Relaxed structures from a DFT study of the ligand transfer F* + TiCl4 → Cl* + TiFCl3, which hands Cl to the added Zr atom (originally bonded to 6 F) on β-ZrF4(100) with one added ZrF4 unit

They can include metastable forms and reference structures, such as a clean host or a free molecule. Learned potentials proposed many of the starting structures, and made any amorphous part.

A slab (Cl4F132TiZr33), relaxed in r2SCAN+rVV10 with the first 54 atoms held:
170
Lattice="12.5928 0 0 3.1541 12.1914 0 0 0 32.5" pbc="T T F"
F 8.293 0.229 6.013
F 3.203 1.425 6
F 3.574 6.325 6.014
F 11.076 7.521 6
F 10.513 4.226 6.604
F 6.764 6.041 6.618
F 5.794 10.322 6.604
F 14.638 12.137 6.618
F 1.495 4.386 6.896
F 9.369 10.482 6.896
F 5.878 0.895 7.079
F 13.751 6.991 7.079
F 4.005 3.724 7.285
F 11.879 9.819 7.285
Zr 4.113 1.719 7.613
Zr 2.83 5.574 7.57
Zr 11.987 7.815 7.613
Zr 10.704 11.67 7.57
F 10.845 2.102 8.087
F 6.126 8.197 8.088
F 8.74 5.354 8.188
F 4.021 11.45 8.188
F 11.486 5.972 8.32
F 6.767 12.068 8.32
F 4.787 5.819 8.4
F 12.66 11.915 8.4
Zr 11.532 0.152 8.48
Zr 10.416 4.125 8.471
Zr 6.812 6.248 8.48
Zr 5.697 10.221 8.471
F 7.436 0.999 9.049
F 2.662 2.151 9
F 2.717 7.094 9.049
F 10.536 8.247 9.001
F 0.376 1.393 9.327
F 5.309 2.244 9.284
F 8.855 3.015 9.265
F 12.305 3.808 9.312
F 6.688 4.335 9.289
F 8.249 7.488 9.327
F 13.182 8.34 9.285
F 4.135 9.111 9.265
F 7.586 9.904 9.312
F 14.561 10.431 9.289
F 2.225 4.56 9.396
F 10.1 10.656 9.396
F 10.72 0.757 10.428
Zr 7.088 2.545 10.386
Zr 1.327 2.974 10.4
F 10.132 5.055 10.414
F 6.001 6.853 10.428
Zr 2.369 8.641 10.386
Zr 9.201 9.069 10.4
F 5.413 11.15 10.414
F 14.052 7.066 11.442
F 11.04 9.456 11.39
F 6.224 0.966 11.454
F 1.833 1.19 11.456
F 8.649 1.632 11.481
F 3.084 3.349 11.502
F 5.623 3.507 11.547
F 8.038 4.033 11.46
F 13.393 4.652 11.53
F 9.714 7.306 11.457
F 3.916 7.732 11.506
F 3.319 10.137 11.478
F 12.287 2.457 11.567
F 7.545 8.561 11.55
F 13.515 9.571 11.571
F 8.695 10.724 11.563
Zr 9.379 5.381 12.333
F 7.488 6.178 12.307
F 12.226 0.093 12.356
Zr 10.609 1.463 12.37
F 10.305 3.485 12.382
Zr 5.881 7.56 12.367
F 5.573 9.592 12.414
Zr 4.668 11.486 12.354
F 6.675 11.802 12.749
F 5.092 5.703 12.804
F 11.389 5.688 12.779
F 12.998 11.773 12.783
F 10.603 11.345 13.046
F 4.627 1.796 13.113
Zr 12.145 9.912 13.118
Zr 4.306 3.812 13.178
F 2.685 5.171 13.16
Zr 13.401 5.982 13.16
F 12.449 7.892 13.231
Zr 8.686 12.102 13.173
F 10.351 9.019 13.736
F 2.217 7.407 13.889
F 1.506 0.628 13.992
F 9.268 1.787 13.957
F 13.097 3.989 13.987
F 8.626 4.31 13.999
F 9.334 6.698 13.953
F 4.617 7.947 14.043
F 7.126 7.92 14.027
F 6.881 1.212 14.109
F 11.794 1.83 14.093
F 2.688 2.793 14.056
F 6.236 3.612 14.069
F 14.036 9.77 14.106
F 8.333 10.253 14.08
F 3.894 10.419 14.088
F 4.778 0.301 15.116
Zr 0.981 2.306 15.146
F 4.172 4.555 15.105
F 12.851 6.188 15.105
Zr 8.878 8.406 15.065
Zr 3.047 8.816 15.135
F 11.92 10.689 15.121
Zr 7.851 2.746 15.163
F 10.839 7.68 15.666
F 9.637 3.132 16.098
F 8.339 0.883 16.238
F 1.913 3.854 16.23
F 3.517 7.008 16.168
F 13.918 8.212 16.158
F 7.322 9.204 16.182
F 9.766 9.902 16.239
F 0.193 0.663 16.257
F 2.601 1.432 16.298
F 6.146 2.312 16.334
F 12.177 3.094 16.442
F 7.509 4.386 16.426
F 8.368 6.936 16.417
F 4.687 9.214 16.438
F 15.039 10.357 16.519
Zr 4.54 1.21 17.049
Zr 3.348 5.14 17.046
Zr 12.299 7.185 17.023
Zr 11.199 11.156 17.024
F 11.351 5.395 17.068
F 5.417 5.493 17.148
F 14.061 5.996 17.326
F 12.163 9.338 17.317
F 6.856 11.498 17.292
F 9.432 12.189 17.282
F 4.058 3.193 17.414
F 13.091 11.701 17.739
Zr 10.696 3.511 17.946
Zr 6.133 9.689 17.894
Zr 15.176 11.846 17.94
Zr 7.323 5.822 17.98
F 6.228 7.623 17.973
F 10.442 7.731 18.046
F 4.492 11.164 18.053
F 9.192 4.96 18.246
F 11.683 1.591 18.35
F 9.278 2.405 18.612
F 8.086 9.523 18.628
F 10.458 10.512 18.79
F 4.522 1.124 18.926
F 3.454 5.322 18.909
F 12.578 6.993 18.985
F 11.705 4.066 19.437
F 6.695 4.769 19.393
F 8.274 7.108 19.354
F 5.638 9.537 19.699
Zr 9.701 8.649 19.773
F 15.092 11.545 19.782
Cl 14.76 8.553 19.93
F 11.689 9.034 20.219
Ti 12.968 7.629 20.932
Cl 10.563 6.732 21.172
F 8.958 9.568 21.234
Cl 13.734 5.657 21.453
Cl 13.019 8.625 22.867

A slab (Cl4F132TiZr33), relaxed in r2SCAN+rVV10 with the first 54 atoms held:
170
Lattice="12.5928 0 0 3.1541 12.1914 0 0 0 32.5" pbc="T T F"
F 8.293 0.229 6.013
F 3.203 1.425 6
F 3.574 6.325 6.014
F 11.076 7.521 6
F 10.513 4.226 6.604
F 6.764 6.041 6.618
F 5.794 10.322 6.604
F 14.638 12.137 6.618
F 1.495 4.386 6.896
F 9.369 10.482 6.896
F 5.878 0.895 7.079
F 13.751 6.991 7.079
F 4.005 3.724 7.285
F 11.879 9.819 7.285
Zr 4.113 1.719 7.613
Zr 2.83 5.574 7.57
Zr 11.987 7.815 7.613
Zr 10.704 11.67 7.57
F 10.845 2.102 8.087
F 6.126 8.197 8.088
F 8.74 5.354 8.188
F 4.021 11.45 8.188
F 11.486 5.972 8.32
F 6.767 12.068 8.32
F 4.787 5.819 8.4
F 12.66 11.915 8.4
Zr 11.532 0.152 8.48
Zr 10.416 4.125 8.471
Zr 6.812 6.248 8.48
Zr 5.697 10.221 8.471
F 7.436 0.999 9.049
F 2.662 2.151 9
F 2.717 7.094 9.049
F 10.536 8.247 9.001
F 0.376 1.393 9.327
F 5.309 2.244 9.284
F 8.855 3.015 9.265
F 12.305 3.808 9.312
F 6.688 4.335 9.289
F 8.249 7.488 9.327
F 13.182 8.34 9.285
F 4.135 9.111 9.265
F 7.586 9.904 9.312
F 14.561 10.431 9.289
F 2.225 4.56 9.396
F 10.1 10.656 9.396
F 10.72 0.757 10.428
Zr 7.088 2.545 10.386
Zr 1.327 2.974 10.4
F 10.132 5.055 10.414
F 6.001 6.853 10.428
Zr 2.369 8.641 10.386
Zr 9.201 9.069 10.4
F 5.413 11.15 10.414
F 14.076 7.039 11.426
F 9.706 7.287 11.441
F 6.194 0.983 11.463
F 1.835 1.194 11.457
F 8.64 1.629 11.484
F 3.088 3.357 11.509
F 5.612 3.49 11.55
F 8.034 4.031 11.472
F 3.923 7.744 11.506
F 10.989 9.409 11.452
F 3.314 10.151 11.465
F 8.654 10.751 11.514
F 12.285 2.46 11.565
F 13.407 4.636 11.569
F 7.559 8.554 11.558
F 13.507 9.574 11.556
Zr 9.383 5.388 12.338
F 7.488 6.171 12.322
Zr 4.667 11.485 12.348
F 12.224 0.105 12.366
Zr 10.605 1.469 12.365
F 10.295 3.485 12.373
Zr 5.894 7.557 12.363
F 5.582 9.591 12.401
F 12.994 11.784 12.742
F 5.081 5.696 12.792
F 11.392 5.672 12.789
F 6.669 11.807 12.774
F 10.58 11.305 12.968
F 12.458 7.879 13.139
Zr 12.164 9.926 13.133
F 4.632 1.793 13.212
Zr 4.308 3.809 13.187
F 2.681 5.17 13.22
Zr 13.399 6 13.171
Zr 8.693 12.08 13.164
F 9.376 6.77 13.927
F 2.219 7.427 13.854
F 1.487 0.619 13.997
F 9.284 1.802 13.973
F 2.626 2.8 14.012
F 6.285 3.63 14.026
F 8.667 4.355 14.037
F 4.64 7.927 14.025
F 7.117 7.902 14.037
F 10.541 9.013 14.016
F 8.38 10.152 13.976
F 3.875 10.399 14.038
F 6.91 1.185 14.08
F 11.801 1.868 14.092
F 13.059 4.056 14.08
F 13.99 9.749 14.132
F 11.908 10.968 15.023
F 4.837 0.159 15.136
Zr 0.974 2.307 15.138
F 4.21 4.474 15.133
F 12.777 6.322 15.131
Zr 8.849 8.398 15.116
Zr 3.103 8.786 15.123
Zr 7.843 2.76 15.157
F 10.603 7.562 16.035
F 9.642 3.165 16.132
F 3.553 6.915 16.077
F 12.742 0.635 16.235
F 2.58 1.409 16.249
F 6.057 2.263 16.226
F 1.909 3.866 16.229
F 14.042 8.197 16.17
F 7.302 9.188 16.217
F 9.695 10.006 16.2
F 8.254 1.007 16.286
F 8.21 6.851 16.345
F 4.72 9.265 16.383
F 15.062 10.409 16.377
F 12.196 3.025 16.545
F 7.443 4.307 16.499
F 12.1 9.382 16.917
Zr 11.169 11.22 16.938
Zr 4.508 1.151 17.036
Zr 3.358 5.104 17.085
Zr 12.401 7.256 17.087
F 11.549 5.414 17.332
F 5.395 5.497 17.282
F 6.762 11.447 17.268
F 6.259 0.011 17.408
F 4.054 3.139 17.372
F 14.069 5.995 17.418
F 13.092 11.798 17.515
Zr 15.148 11.764 17.862
Zr 10.736 3.474 17.996
Zr 7.36 5.795 18.014
Zr 6.112 9.651 17.996
F 6.304 7.618 18.087
F 9.23 4.889 18.213
F 4.425 11.175 18.202
F 11.781 1.425 18.524
F 9.368 2.302 18.634
F 10.965 7.676 18.552
F 8.171 9.487 18.556
F 13.404 8.079 18.679
F 10.717 10.438 18.729
F 4.398 1.092 18.909
F 3.343 5.032 18.957
Cl 3.648 8.216 18.976
F 8.461 7.098 19.183
F 14.538 10.582 19.311
F 6.774 4.834 19.511
F 11.661 3.927 19.575
F 6.036 9.941 19.849
Zr 9.703 8.76 19.878
Ti 14.356 8.606 20.378
Cl 12.247 9.405 20.994
F 9.145 10.174 20.985
Cl 14.194 6.605 21.18
F 9.839 7.545 21.305
Cl 2.868 9.609 21.969
